Relaxed point defects in MgZn3Te4 (P-43m)

Each is one defect in a periodic cell, named by the atoms that it adds and removes. Nearby atoms may have rearranged, and its site needn't be the most stable one. Unless it was free, the lattice is the bulk crystal's, which may come from another functional.

One Te vacancy (Mg6Te23Zn18, charge +2), relaxed in r2SCAN+rVV10:
47
Lattice="-6.1742 -6.1742 6.1742 -6.1742 6.1742 6.1742 -6.1742 0 -12.3485" pbc="T T T"
Te -7.777 -1.59 -10.699
Te -7.795 1.525 -7.737
Zn -8.894 -2.73 -6.571
Mg -12.349 0.03 -6.171
Mg -6.148 0.016 -6.121
Zn -9.28 3.046 -6.146
Te -7.764 -1.609 -4.561
Te -10.757 1.575 -4.586
Zn -9.262 0.027 -3.095
Zn -3.073 -0.01 -3.074
Zn -12.309 3.064 -3.115
Zn -6.142 3.053 -3.064
Zn -12.745 -2.725 -2.731
Te -7.773 -4.553 -1.608
Te -16.87 -1.592 -1.596
Te -10.725 -1.618 -1.6
Te -4.573 -1.588 -1.583
Te -13.897 1.53 -1.632
Te -7.766 1.586 -1.593
Te -10.792 4.546 -1.541
Mg -12.275 0.022 0.017
Mg -6.188 -0.015 -0.022
Zn -9.227 3.063 0.039
Zn -9.281 -3.131 0.057
Te -13.875 -1.638 1.534
Te -10.747 -4.606 1.622
Te -7.778 -1.582 1.567
Te -10.718 1.577 1.609
Te -4.631 1.599 1.562
Te -7.748 4.607 1.591
Zn -6.189 -3.083 3.015
Zn -3.165 0.039 3.038
Zn -9.24 -0.012 3.111
Zn -12.281 3.068 3.075
Zn -6.176 3.105 3.08
Zn -15.055 -0.404 3.444
Te -4.64 -1.564 4.549
Te -7.763 -4.525 4.573
Te -10.77 -1.576 4.584
Te -7.746 1.602 4.585
Mg -6.448 5.904 5.9
Zn -9.33 -3.11 6.158
Mg -12.352 0.012 6.166
Zn -9.256 3.079 6.166
Te -7.814 -1.563 7.707
Te -10.78 1.612 7.733
Zn -9.317 0.041 9.198

One Te vacancy (Mg6Te23Zn18, charge -2), relaxed in r2SCAN+rVV10:
47
Lattice="-6.1742 -6.1742 6.1742 -6.1742 6.1742 6.1742 -6.1742 0 -12.3485" pbc="T T T"
Te -7.758 -1.489 -10.746
Zn -9.328 -0.139 -9.057
Te -7.848 1.591 -7.728
Te -10.727 -1.825 -7.518
Mg -6.177 -0.034 -6.268
Zn -9.312 3.116 -6.168
Mg -12.376 -0.091 -6.134
Mg -12.132 -5.643 -5.587
Zn -9.111 -3.795 -5.642
Te -7.737 -1.638 -4.634
Te -10.797 1.581 -4.578
Te -13.995 -1.612 -4.509
Zn -12.358 -3.79 -3.661
Zn -6.154 -3.052 -3.068
Zn -9.29 -0.092 -3.119
Zn -3.043 0.035 -3.055
Zn -12.333 3.179 -3.078
Zn -15.461 -0.019 -3.015
Te -10.819 -1.835 -1.839
Te -10.664 4.8 -1.819
Te -7.775 -4.601 -1.675
Te -4.568 -1.55 -1.551
Te -13.846 1.569 -1.612
Te -7.784 1.577 -1.625
Te -17.053 -1.368 -1.352
Mg -12.239 -0.153 -0.177
Zn -9.276 -3.075 -0.093
Zn -9.314 3.198 -0.141
Mg -6.184 0.06 0.049
Te -13.906 -1.562 1.52
Te -10.779 1.615 1.484
Te -10.749 -4.606 1.56
Te -7.777 -1.596 1.59
Te -7.76 4.599 1.578
Te -4.611 1.598 1.717
Zn -15.405 0.66 2.296
Zn -12.366 -3.077 3.028
Zn -9.277 0.06 3.044
Zn -6.201 -3.07 3.19
Zn -6.149 3.206 3.205
Te -10.769 -1.582 4.567
Te -7.754 1.594 4.618
Te -7.731 -4.622 4.704
Mg -12.36 0.036 6.144
Zn -9.276 -3.075 6.217
Zn -9.233 3.112 6.234
Te -10.788 1.612 7.792

One Te vacancy (Mg6Te23Zn18, charge +1, atomic moments summing to 0.3 μB), relaxed in r2SCAN+rVV10:
47
Lattice="-6.1742 -6.1742 6.1742 -6.1742 6.1742 6.1742 -6.1742 0 -12.3485" pbc="T T T"
Te -7.713 -1.525 -10.803
Te -7.795 1.504 -7.741
Zn -8.963 -2.798 -6.533
Mg -12.345 0.02 -6.17
Zn -9.286 3.077 -6.212
Mg -6.127 0.005 -6.122
Mg -12.006 -5.995 -5.829
Te -7.775 -1.614 -4.577
Te -10.764 1.598 -4.597
Zn -9.282 0.018 -3.107
Zn -12.376 3.101 -3.136
Zn -6.16 3.056 -3.086
Zn -3.008 -0.031 -3.005
Zn -12.71 -2.802 -2.794
Te -7.841 -4.629 -1.684
Te -13.922 1.521 -1.652
Te -10.738 -1.637 -1.609
Te -4.6 -1.598 -1.587
Te -7.768 1.57 -1.592
Te -10.801 4.556 -1.583
Te -16.972 -1.532 -1.524
Zn -9.251 -3.164 0.016
Mg -12.311 -0.002 -0.001
Mg -6.182 -0.013 0.016
Zn -9.241 3.081 0.009
Te -13.917 -1.629 1.539
Te -10.702 -4.623 1.646
Te -7.771 -1.628 1.581
Te -10.739 1.576 1.586
Te -4.618 1.612 1.593
Te -7.744 4.602 1.579
Zn -3.125 -0.015 3.007
Zn -6.236 -3.175 3.071
Zn -15.456 -0.149 3.056
Zn -9.252 -0.027 3.087
Zn -12.328 3.039 3.088
Zn -6.189 3.125 3.113
Te -4.651 -1.584 4.53
Te -10.754 -1.611 4.578
Te -7.76 1.583 4.576
Te -7.635 -4.675 4.722
Zn -9.277 -3.167 6.121
Mg -12.367 0.008 6.119
Zn -9.232 3.109 6.151
Te -7.823 -1.573 7.708
Te -10.777 1.607 7.713
Zn -9.366 -0.016 9.221

One Te vacancy (Mg6Te23Zn18, charge -3, atomic moments summing to 0.5 μB), relaxed in r2SCAN+rVV10:
47
Lattice="-6.1742 -6.1742 6.1742 -6.1742 6.1742 6.1742 -6.1742 0 -12.3485" pbc="T T T"
Te -7.647 -1.424 -10.785
Zn -9.272 -0.072 -9.146
Te -7.802 1.587 -7.718
Te -10.713 -1.702 -7.644
Mg -12.355 -0.07 -6.157
Mg -6.237 -0.104 -6.204
Zn -9.258 3.1 -6.16
Zn -9.495 -3.893 -5.758
Mg -11.889 -5.533 -5.633
Te -7.857 -1.734 -4.654
Te -10.775 1.58 -4.584
Te -13.94 -1.616 -4.521
Zn -12.214 -3.823 -3.605
Zn -6.205 -3.053 -3.081
Zn -9.282 -0.101 -3.114
Zn -3.019 0.036 -3.056
Zn -12.325 3.146 -3.074
Zn -15.409 -0.003 -3.05
Te -10.829 -1.794 -1.78
Te -7.804 -4.61 -1.669
Te -10.686 4.719 -1.706
Te -4.573 -1.558 -1.568
Te -13.867 1.594 -1.608
Te -7.782 1.568 -1.611
Te -16.992 -1.389 -1.392
Zn -9.286 -3.088 -0.083
Mg -12.312 -0.14 -0.139
Zn -9.338 3.137 -0.076
Mg -6.17 0.055 0.045
Te -10.798 1.576 1.535
Te -10.76 -4.631 1.567
Te -7.788 -1.586 1.584
Te -13.946 -1.543 1.586
Te -7.737 4.586 1.58
Te -4.584 1.629 1.668
Zn -15.723 0.645 2.405
Zn -12.379 -3.081 3.006
Zn -9.281 0.042 3.081
Zn -6.181 -3.041 3.164
Zn -6.122 3.2 3.205
Te -10.772 -1.597 4.579
Te -7.754 1.612 4.619
Te -7.674 -4.628 4.691
Mg -12.358 0.058 6.142
Zn -9.215 -3.063 6.19
Zn -9.186 3.179 6.252
Te -10.759 1.635 7.77

One Mg vacancy (Mg5Te24Zn18, charge -2), relaxed in r2SCAN+rVV10:
47
Lattice="-6.1742 -6.1742 6.1742 -6.1742 6.1742 6.1742 -6.1742 0 -12.3485" pbc="T T T"
Zn -9.184 -0.087 -9.333
Te -10.743 -1.592 -7.771
Te -7.769 1.598 -7.781
Zn -9.335 3.143 -6.284
Mg -6.187 0.009 -6.192
Zn -9.35 -3.176 -6.111
Te -10.913 -4.731 -4.732
Te -7.773 -1.603 -4.598
Te -10.759 1.6 -4.597
Zn -12.289 -3.16 -3.176
Zn -12.443 3.148 -3.166
Zn -6.164 -3.059 -3.063
Zn -9.271 -0.002 -3.101
Zn -2.994 0.079 -3.006
Te -7.764 -4.595 -1.6
Te -10.769 -1.601 -1.602
Te -4.555 -1.579 -1.572
Te -13.953 1.601 -1.608
Te -7.75 1.585 -1.585
Te -10.769 4.591 -1.61
Zn -9.259 -3.088 0
Mg -12.373 0.007 -0.028
Mg -6.147 0.005 0.026
Zn -9.261 3.112 -0.006
Te -10.752 -4.596 1.6
Te -13.961 -1.581 1.567
Te -7.744 -1.608 1.604
Te -10.769 1.587 1.582
Te -4.564 1.601 1.602
Te -7.749 4.589 1.602
Zn -15.516 0.08 3.002
Zn -12.356 -3.059 3.061
Zn -9.249 -0.004 3.095
Zn -6.214 -3.171 3.169
Zn -6.077 3.147 3.16
Te -10.745 -1.604 4.593
Te -7.753 1.594 4.587
Te -7.603 -4.727 4.729
Te -4.734 4.733 4.73
Zn -9.17 -3.174 6.108
Mg -12.33 0.007 6.187
Mg -6.171 -0.016 6.173
Zn -9.178 3.138 6.266
Te -7.613 4.732 7.611
Te -7.774 -1.593 7.767
Te -10.741 1.594 7.769
Zn -9.335 -0.089 9.328

One Mg vacancy (Mg5Te24Zn18, charge -1, atomic moments summing to 0.6 μB), relaxed in r2SCAN+rVV10:
47
Lattice="-6.1742 -6.1742 6.1742 -6.1742 6.1742 6.1742 -6.1742 0 -12.3485" pbc="T T T"
Te -7.656 -1.406 -10.858
Zn -9.231 -0.039 -9.283
Te -10.759 -1.61 -7.758
Te -7.797 1.612 -7.751
Zn -9.341 -3.206 -6.155
Mg -12.344 0.003 -6.176
Mg -6.209 -0.001 -6.179
Zn -9.335 3.186 -6.242
Te -10.892 -4.775 -4.706
Te -7.805 -1.633 -4.611
Te -10.758 1.617 -4.6
Zn -12.326 -3.193 -3.17
Zn -12.368 3.183 -3.151
Zn -6.173 -3.067 -3.081
Zn -9.272 -0.007 -3.102
Zn -3.032 0.048 -3.048
Te -7.755 -4.595 -1.596
Te -10.774 -1.633 -1.631
Te -4.585 -1.565 -1.589
Te -13.929 1.617 -1.645
Te -7.751 1.576 -1.588
Te -10.753 4.606 -1.586
Zn -9.262 -3.094 -0.004
Mg -12.354 0.004 -0.049
Mg -6.166 -0.001 0.048
Zn -9.258 3.088 -0.002
Te -10.763 -4.598 1.592
Te -13.938 -1.571 1.573
Te -7.748 -1.639 1.629
Te -10.764 1.576 1.585
Te -4.587 1.618 1.628
Te -7.751 4.597 1.583
Zn -15.476 0.052 3.033
Zn -12.347 -3.064 3.073
Zn -9.248 -0.008 3.101
Zn -6.193 -3.195 3.169
Zn -6.119 3.186 3.156
Te -10.719 -1.627 4.607
Te -7.752 1.616 4.59
Te -7.637 -4.777 4.712
Zn -9.171 -3.192 6.14
Mg -12.308 0.006 6.177
Zn -9.188 3.182 6.205
Te -7.751 -1.606 7.751
Te -10.71 1.618 7.753
Zn -9.288 -0.065 9.283
Te -10.878 -1.387 10.874

One Zn vacancy (Mg6Te24Zn17, charge -2), relaxed in r2SCAN+rVV10:
47
Lattice="-6.1742 -6.1742 6.1742 -6.1742 6.1742 6.1742 -6.1742 0 -12.3485" pbc="T T T"
Te -7.76 -1.562 -10.758
Zn -9.222 0.022 -9.15
Te -7.687 1.658 -7.855
Te -10.762 -1.591 -7.716
Mg -6.253 0.046 -6.228
Zn -9.226 2.966 -6.234
Mg -12.265 -6.126 -6.118
Zn -9.303 -3.203 -6.122
Mg -12.411 -0.049 -6.104
Te -7.771 -1.582 -4.607
Te -10.766 1.577 -4.577
Te -10.836 -4.507 -4.49
Te -13.878 -1.661 -4.506
Zn -6.2 -3.069 -3.101
Zn -3.085 0.021 -3.085
Zn -12.348 3.09 -3.084
Zn -9.309 -0.055 -3.023
Te -10.82 -1.662 -1.668
Te -7.766 -4.588 -1.6
Te -16.931 -1.581 -1.571
Te -4.589 -1.58 -1.582
Te -13.929 1.576 -1.593
Te -7.749 1.598 -1.602
Te -10.757 4.616 -1.597
Zn -9.302 -3.006 -0.064
Mg -12.283 -0.049 -0.067
Mg -6.175 0.025 0.016
Zn -9.273 3.091 -0.027
Te -13.938 -1.598 1.536
Te -10.757 -4.585 1.561
Te -7.754 -1.588 1.596
Te -10.769 1.592 1.581
Te -4.575 1.582 1.599
Te -7.759 4.59 1.583
Zn -12.355 -3.067 3.045
Zn -15.465 0.032 2.966
Zn -6.166 -3.07 3.127
Zn -9.26 0.006 3.09
Zn -6.146 3.1 3.095
Te -7.764 -4.586 4.615
Te -10.768 -1.586 4.581
Te -7.748 1.59 4.593
Zn -9.222 -3.005 6.234
Mg -12.348 0.024 6.163
Zn -9.248 3.092 6.188
Te -10.768 1.6 7.771
Zn -9.215 -0.053 9.198

One interstitial Te atom (Mg6Te25Zn18, charge -2), loosely relaxed in r2SCAN+rVV10:
49
Lattice="-6.1742 -6.1742 6.1742 -6.1742 6.1742 6.1742 -6.1742 0 -12.3485" pbc="T T T"
Zn -9.147 0.063 -9.276
Te -7.813 1.769 -7.701
Mg -6.2 0.068 -6.237
Zn -9.418 -3.037 -6.138
Zn -8.82 3 -5.566
Te -7.801 -1.522 -4.624
Te -13.927 -1.311 -4.578
Te -4.432 1.401 -4.575
Te -11.065 -4.149 -4.452
Te -10.735 1.558 -4.495
Zn -6.214 -3.056 -3.161
Zn -12.407 3.147 -3.157
Zn -2.86 -0.094 -3.133
Zn -9.311 -0.08 -2.991
Zn -12.463 -2.695 -2.917
Zn -5.672 2.629 -2.607
Te -7.846 -4.553 -1.688
Te -4.551 -1.566 -1.722
Te -14.045 1.732 -1.682
Te -10.811 4.61 -1.665
Te -7.756 1.424 -1.442
Te -10.864 -1.414 -1.327
Mg -18.29 0.102 -0.098
Zn -9.483 2.977 -0.103
Zn -9.327 -3.109 -0.005
Mg -6.123 -0.162 0.029
Mg -12.894 -0.088 0.159
Te -15.74 -0.723 0.474
Te -7.889 4.484 1.309
Te -1.497 -1.465 1.449
Te -4.45 1.487 1.422
Te -10.952 1.503 1.531
Te -7.829 -1.599 1.603
Te -13.217 -1.992 2.182
Zn -6.259 2.938 2.632
Zn -6.143 -3.021 3.038
Zn -15.258 -0.241 2.957
Zn -9.368 0.002 3.069
Te -7.752 1.621 4.425
Te -4.568 -1.471 4.5
Te -7.668 -4.554 4.552
Te -10.572 -1.593 4.811
Zn -9.164 3.204 6.033
Mg -12.409 0.031 6.091
Mg -6.121 0.134 6.088
Zn -8.998 -3.053 6.278
Te -10.814 1.791 7.527
Zn -9.458 0.179 9.103
Te -11.172 -1.481 10.095

One interstitial Te atom (Mg6Te25Zn18, charge -1, atomic moments summing to 0.6 μB), relaxed in r2SCAN+rVV10:
49
Lattice="-6.1742 -6.1742 6.1742 -6.1742 6.1742 6.1742 -6.1742 0 -12.3485" pbc="T T T"
Zn -9.155 0.003 -9.261
Te -7.739 1.636 -7.704
Mg -12.213 -6.043 -6.213
Mg -6.126 0.004 -6.183
Zn -9.301 -3.009 -6.146
Zn -8.849 2.815 -5.626
Te -7.752 -1.543 -4.575
Te -10.884 -4.291 -4.464
Te -13.888 -1.436 -4.506
Te -10.752 1.49 -4.461
Zn -2.923 -0.041 -3.135
Zn -12.347 3.168 -3.147
Zn -9.272 -0.094 -2.963
Zn -12.362 -2.862 -2.895
Zn -5.775 2.769 -2.671
Te -7.837 -4.589 -1.66
Te -4.573 -1.532 -1.716
Te -13.967 1.749 -1.659
Te -10.756 4.631 -1.688
Te -7.738 1.459 -1.454
Te -10.82 -1.473 -1.347
Zn -9.437 2.996 -0.1
Zn -9.248 -3.098 0.006
Te -15.825 -0.998 0.053
Mg -12.809 -0.107 0.085
Mg -6.108 -0.112 0.056
Te -7.88 4.47 1.39
Te -10.925 1.508 1.511
Te -4.461 1.528 1.515
Te -10.643 -4.668 1.611
Te -7.795 -1.579 1.625
Te -13.452 -1.873 2.122
Zn -15.463 -0.083 2.785
Zn -6.258 2.901 2.803
Zn -6.165 -3.042 3.082
Zn -9.344 0.029 3.054
Zn -12.364 3.058 3.066
Te -4.565 -1.514 4.549
Te -7.762 1.602 4.519
Te -7.751 -4.507 4.601
Te -10.634 -1.53 4.778
Zn -9.202 3.252 6.024
Mg -6.145 0.058 6.142
Mg -12.421 0.048 6.173
Zn -9.104 -3.004 6.273
Te -10.794 1.841 7.534
Te -7.678 4.68 7.647
Zn -9.3 0.279 9.051
Te -11.36 -1.119 9.888

One interstitial Mg atom (Mg7Te24Zn18, charge +1, atomic moments summing to 0.4 μB), relaxed in r2SCAN+rVV10:
49
Lattice="-6.1742 -6.1742 6.1742 -6.1742 6.1742 6.1742 -6.1742 0 -12.3485" pbc="T T T"
Te -7.757 1.581 -7.76
Zn -9.401 -2.971 -6.332
Mg -6.171 0.01 -6.174
Zn -9.268 3.072 -6.177
Te -10.743 -4.613 -4.613
Te -7.753 -1.623 -4.6
Te -10.756 1.572 -4.582
Te -13.912 4.585 -4.567
Zn -12.382 -3.114 -3.119
Zn -9.261 -0.004 -3.092
Zn -3.028 0.04 -3.084
Zn -12.371 3.037 -3.096
Zn -6.018 -2.952 -2.939
Te -10.7 -1.69 -1.667
Te -7.742 -4.611 -1.606
Te -13.953 1.552 -1.564
Te -7.766 1.581 -1.605
Te -4.482 -1.482 -1.487
Te -10.835 4.468 -1.504
Mg -12.234 -0.12 -0.117
Zn -9.256 -3.121 0.016
Mg -6.19 0.04 0.027
Zn -9.236 3.038 0.035
Te -10.761 -4.596 1.595
Te -13.934 -1.572 1.579
Te -7.781 -1.584 1.557
Mg -13.934 1.588 1.587
Te -10.797 1.566 1.598
Te -4.588 1.622 1.579
Te -7.767 4.594 1.581
Zn -6.191 -3.066 3.05
Zn -3.068 0.044 3.03
Zn -12.341 -3.082 3.094
Zn -9.258 -0.02 3.104
Zn -6.18 3.102 3.077
Zn -15.567 -0.143 3.21
Te -4.662 -1.469 4.489
Te -7.722 -4.556 4.592
Te -10.748 -1.602 4.583
Te -7.781 1.607 4.566
Te -4.592 4.563 4.593
Mg -6.183 6.14 6.146
Zn -9.255 -3.09 6.17
Mg -12.311 -0.029 6.183
Mg -6.215 0.041 6.177
Zn -9.228 3.074 6.212
Te -7.761 -1.581 7.76
Te -10.764 1.595 7.766
Zn -9.303 -0.035 9.258

Te in place of one Mg atom (Mg5Te25Zn18, charge +3, atomic moments summing to 0.6 μB), relaxed in r2SCAN+rVV10:
48
Lattice="-6.1742 -6.1742 6.1742 -6.1742 6.1742 6.1742 -6.1742 0 -12.3485" pbc="T T T"
Zn -9.312 0.116 -9.195
Te -7.759 1.611 -7.729
Zn -9.186 -3.025 -6.258
Mg -6.182 -0.003 -6.127
Zn -9.193 3.063 -6.048
Te -13.939 -1.584 -4.578
Te -7.779 -1.607 -4.569
Te -10.75 1.566 -4.592
Te -10.65 -4.501 -4.497
Zn -3.169 -0.108 -3.164
Zn -9.248 -0.004 -3.075
Zn -6.174 3.05 -3.06
Zn -12.406 -3.026 -3.021
Zn -12.214 3.045 -3.035
Te -16.834 -1.668 -1.681
Te -7.768 -4.573 -1.61
Te -10.736 -1.607 -1.603
Te -4.642 -1.572 -1.594
Te -13.903 1.605 -1.608
Te -7.777 1.585 -1.583
Te -10.768 4.608 -1.554
Zn -9.261 -3.107 -0.007
Mg -12.301 0.004 -0.015
Mg -6.222 0.002 0.015
Te -0.008 -0.006 0.003
Zn -9.26 3.072 -0.004
Te -10.752 -4.574 1.6
Te -13.876 -1.577 1.59
Te -7.786 -1.614 1.6
Te -10.744 1.589 1.579
Te -4.613 1.603 1.6
Te -7.754 4.607 1.551
Te -1.685 -1.673 1.684
Zn -6.103 -3.031 3.007
Zn -6.293 3.055 3.03
Zn -9.275 -0.005 3.066
Zn -12.344 3.056 3.056
Zn -15.351 -0.112 3.158
Te -7.868 -4.497 4.485
Te -10.746 -1.603 4.565
Te -4.585 -1.579 4.571
Te -7.767 1.568 4.579
Zn -9.326 3.061 6.036
Mg -12.345 -0.001 6.123
Zn -9.336 -3.026 6.245
Mg -6.176 0.016 6.172
Te -10.752 1.607 7.718
Zn -9.206 0.111 9.193

Te in place of one Mg atom (Mg5Te25Zn18, charge +1, atomic moments summing to 0.6 μB), relaxed in r2SCAN+rVV10:
48
Lattice="-6.1742 -6.1742 6.1742 -6.1742 6.1742 6.1742 -6.1742 0 -12.3485" pbc="T T T"
Te -7.726 1.561 -7.764
Zn -9.191 -2.991 -6.244
Mg -6.124 0.008 -6.159
Zn -9.216 3.039 -6.169
Te -12.018 5.827 -5.826
Te -7.748 -1.539 -4.596
Te -10.769 1.6 -4.599
Te -10.615 -4.34 -4.438
Zn -6.183 -3.062 -3.11
Zn -9.267 0.014 -3.093
Zn -3.078 0.018 -3.088
Zn -12.417 -2.981 -3.015
Zn -12.34 3.036 -3.045
Te -7.72 -4.56 -1.57
Te -10.751 -1.552 -1.563
Te -4.603 -1.56 -1.618
Te -13.941 1.556 -1.559
Te -7.766 1.599 -1.605
Te -10.774 4.603 -1.623
Zn -9.259 -3.091 -0.004
Mg -12.341 -0.002 0.038
Mg -6.202 -0.01 -0.021
Zn -9.283 3.083 -0.037
Te -4.61 1.594 1.54
Te -7.803 4.608 1.546
Te -10.752 -4.556 1.599
Te -13.969 -1.573 1.577
Te -7.768 -1.59 1.58
Te -10.769 1.614 1.582
Te -1.806 -1.758 1.718
Zn -9.281 -0.006 3.046
Zn -6.286 3.046 2.978
Zn -12.366 -3.066 3.074
Zn -6.183 -3.067 3.083
Zn -15.391 0.025 3.128
Zn -3.159 0.09 3.115
Te -4.462 4.422 4.372
Te -7.748 -4.579 4.581
Te -10.754 -1.587 4.566
Te -4.603 -1.558 4.581
Te -7.779 1.575 4.559
Zn -9.263 -3.09 6.145
Zn -9.365 3.023 6.062
Mg -12.345 -0.024 6.157
Mg -6.181 0.025 6.17
Te -7.771 -1.571 7.732
Te -10.803 1.589 7.747
Zn -9.229 0.074 9.185

Mg in place of one Te atom (Mg7Te23Zn18, charge +2), loosely relaxed in r2SCAN+rVV10:
48
Lattice="-6.1742 -6.1742 6.1742 -6.1742 6.1742 6.1742 -6.1742 0 -12.3485" pbc="T T T"
Te -7.865 1.496 -7.734
Zn -9.055 -2.891 -6.607
Mg -6.177 -0.007 -6.159
Zn -9.363 3.1 -6.237
Mg -12.008 -5.821 -5.831
Te -7.841 -1.688 -4.606
Te -10.795 1.586 -4.626
Te -4.572 1.495 -4.535
Mg -10.074 -3.904 -3.89
Zn -12.402 3.106 -3.198
Zn -9.308 0.043 -3.139
Zn -6.156 3.026 -3.086
Zn -3.003 -0.054 -3.017
Zn -12.804 -2.872 -2.878
Te -7.828 -4.607 -1.676
Te -10.771 -1.702 -1.677
Te -13.918 1.507 -1.715
Te -4.607 -1.601 -1.599
Te -7.779 1.54 -1.617
Te -10.834 4.502 -1.566
Te -17.018 -1.465 -1.503
Mg -12.348 -0.01 -0.045
Mg -6.188 -0.018 0.013
Zn -9.224 3.046 0.005
Zn -9.307 -3.175 0.063
Te -13.891 -1.689 1.494
Te -1.509 -1.471 1.506
Te -10.738 1.524 1.543
Te -7.795 -1.638 1.556
Te -4.64 1.625 1.593
Te -7.753 4.59 1.561
Zn -3.137 -0.027 2.966
Zn -12.258 3.031 3.042
Zn -6.257 -3.176 3.053
Zn -9.259 -0.051 3.088
Zn -6.2 3.142 3.129
Zn -15.236 -0.406 3.255
Te -4.677 -1.574 4.495
Te -10.781 -1.619 4.561
Te -7.779 1.582 4.558
Te -7.669 -4.657 4.69
Zn -9.305 -3.171 6.105
Zn -9.214 3.124 6.137
Mg -12.332 -0.016 6.151
Mg -6.205 0.011 6.154
Te -7.872 -1.56 7.682
Te -10.777 1.639 7.695
Zn -9.409 -0.012 9.202

Mg in place of one Te atom (Mg7Te23Zn18, charge +4), loosely relaxed in r2SCAN+rVV10:
48
Lattice="-6.1742 -6.1742 6.1742 -6.1742 6.1742 6.1742 -6.1742 0 -12.3485" pbc="T T T"
Te -7.882 1.489 -7.779
Zn -8.918 -2.731 -6.777
Mg -6.089 0.098 -6.296
Zn -9.359 3.033 -6.212
Te -7.754 -1.608 -4.663
Te -10.819 1.562 -4.65
Te -4.622 1.503 -4.545
Zn -12.359 3.047 -3.183
Mg -9.314 -3.157 -3.147
Zn -3.068 -0.032 -3.078
Zn -9.293 0.148 -3.133
Zn -6.168 3.033 -3.086
Zn -12.961 -2.709 -2.753
Te -13.933 1.487 -1.716
Te -10.834 -1.608 -1.59
Te -4.578 -1.596 -1.593
Te -7.773 1.57 -1.605
Te -10.837 4.457 -1.554
Mg -6.203 -0.041 -0.043
Zn -9.244 3.014 0.031
Mg -12.452 0.099 0.087
Zn -9.304 -3.159 0.18
Te -13.915 -1.716 1.487
Te -4.665 1.582 1.515
Te -7.779 -1.599 1.552
Te -1.637 -1.61 1.613
Te -10.707 1.495 1.57
Te -7.801 4.55 1.586
Zn -6.226 -3.134 3.005
Zn -3.214 0.008 2.954
Zn -12.142 3.036 3.046
Zn -9.234 -0.061 3.112
Zn -6.199 3.044 3.054
Zn -15.053 -0.6 3.462
Te -10.789 -1.618 4.53
Te -4.7 -1.562 4.491
Te -7.799 -4.542 4.552
Te -13.922 1.519 4.588
Te -7.78 1.575 4.551
Mg -6.508 5.858 5.839
Zn -9.366 -3.144 6.123
Mg -6.226 0.008 6.131
Zn -9.252 3.051 6.128
Mg -12.255 -0.166 6.274
Te -7.881 -1.554 7.642
Te -10.814 1.627 7.689
Zn -9.392 0.021 9.139
Te -10.743 -1.609 10.697

Mg in place of one Te atom (Mg7Te23Zn18, charge -2), relaxed in r2SCAN+rVV10:
48
Lattice="-6.1742 -6.1742 6.1742 -6.1742 6.1742 6.1742 -6.1742 0 -12.3485" pbc="T T T"
Te -7.559 -1.4 -10.808
Zn -9.196 0.008 -9.295
Te -7.811 1.576 -7.692
Zn -9.807 -3.608 -6.436
Mg -6.214 -0.062 -6.155
Mg -12.333 -0.01 -6.163
Zn -9.282 3.104 -6.179
Mg -11.654 -5.479 -5.485
Te -7.853 -1.692 -4.597
Te -10.746 1.587 -4.563
Mg -10 -3.812 -3.821
Zn -12.641 -3.639 -3.668
Zn -9.23 -0.021 -3.056
Zn -6.125 3.014 -3.122
Zn -12.346 3.117 -3.091
Zn -6.179 -3.033 -3.028
Zn -2.952 0.05 -2.992
Te -7.826 -4.603 -1.659
Te -10.796 -1.713 -1.716
Te -13.889 1.581 -1.664
Te -4.54 -1.542 -1.548
Te -7.724 1.57 -1.548
Te -10.742 4.503 -1.489
Te -16.986 -1.392 -1.389
Mg -12.362 -0.071 -0.081
Zn -9.252 -3.067 -0.034
Mg -6.12 0.038 0.079
Zn -9.244 3.036 0.072
Te -10.69 -4.652 1.59
Te -13.86 -1.673 1.583
Te -7.798 -1.553 1.59
Te -10.81 1.558 1.604
Te -4.555 1.685 1.628
Te -7.706 4.603 1.613
Zn -15.929 -0.234 2.603
Zn -6.237 -3.05 3.119
Zn -9.28 0.037 3.121
Zn -6.1 3.203 3.211
Te -4.597 -1.509 4.484
Te -10.783 -1.586 4.573
Te -7.748 1.634 4.615
Te -7.598 -4.617 4.753
Zn -9.222 -3.051 6.125
Mg -12.351 0.065 6.15
Zn -9.149 3.204 6.258
Te -7.858 -1.501 7.75
Te -10.77 1.675 7.755
Zn -9.323 0.022 9.29

Mg in place of one Te atom (Mg7Te23Zn18, charge -4), loosely relaxed in r2SCAN+rVV10:
48
Lattice="-6.1742 -6.1742 6.1742 -6.1742 6.1742 6.1742 -6.1742 0 -12.3485" pbc="T T T"
Zn -9.22 -0.009 -9.195
Te -7.666 1.662 -7.889
Te -10.642 -1.594 -7.686
Mg -6.203 0 -6.304
Mg -12.31 -0.07 -6.157
Zn -9.171 3 -6.213
Mg -12.162 -6.064 -6.008
Zn -10.245 -4.154 -5.919
Te -13.892 -1.62 -4.562
Te -10.742 1.579 -4.571
Te -13.891 4.569 -4.572
Te -7.664 -1.467 -4.466
Zn -12.065 -4.082 -4.117
Mg -9.587 -3.372 -3.443
Zn -15.365 -0.043 -3.07
Zn -3.04 0.108 -3.122
Zn -6.069 -2.936 -2.969
Zn -9.181 0.124 -2.983
Zn -12.357 3 -2.982
Te -10.73 4.598 -1.625
Te -7.688 -4.443 -1.506
Te -10.679 -1.469 -1.493
Te -4.447 -1.496 -1.508
Te -14.035 1.62 -1.514
Te -7.694 1.716 -1.508
Mg -12.479 -0.013 0.013
Mg -6.155 0.04 0.009
Zn -9.393 3.115 0.018
Zn -9.177 -2.939 0.093
Te -10.749 -4.567 1.512
Te -14.034 -1.562 1.635
Te -10.831 1.59 1.643
Te -4.54 1.593 1.561
Te -7.776 4.568 1.6
Te -7.699 -1.487 1.703
Zn -16.434 0.256 2.099
Zn -12.356 -3.022 2.96
Zn -9.282 0.069 3.148
Zn -6.122 3.07 3.082
Zn -6.094 -3.004 3.211
Te -7.723 -4.596 4.597
Te -10.773 -1.574 4.583
Te -7.739 1.603 4.632
Te -4.607 4.549 4.583
Zn -9.194 -3.033 6.178
Mg -12.371 0.012 6.189
Zn -9.22 3.075 6.291
Te -10.797 1.574 7.807
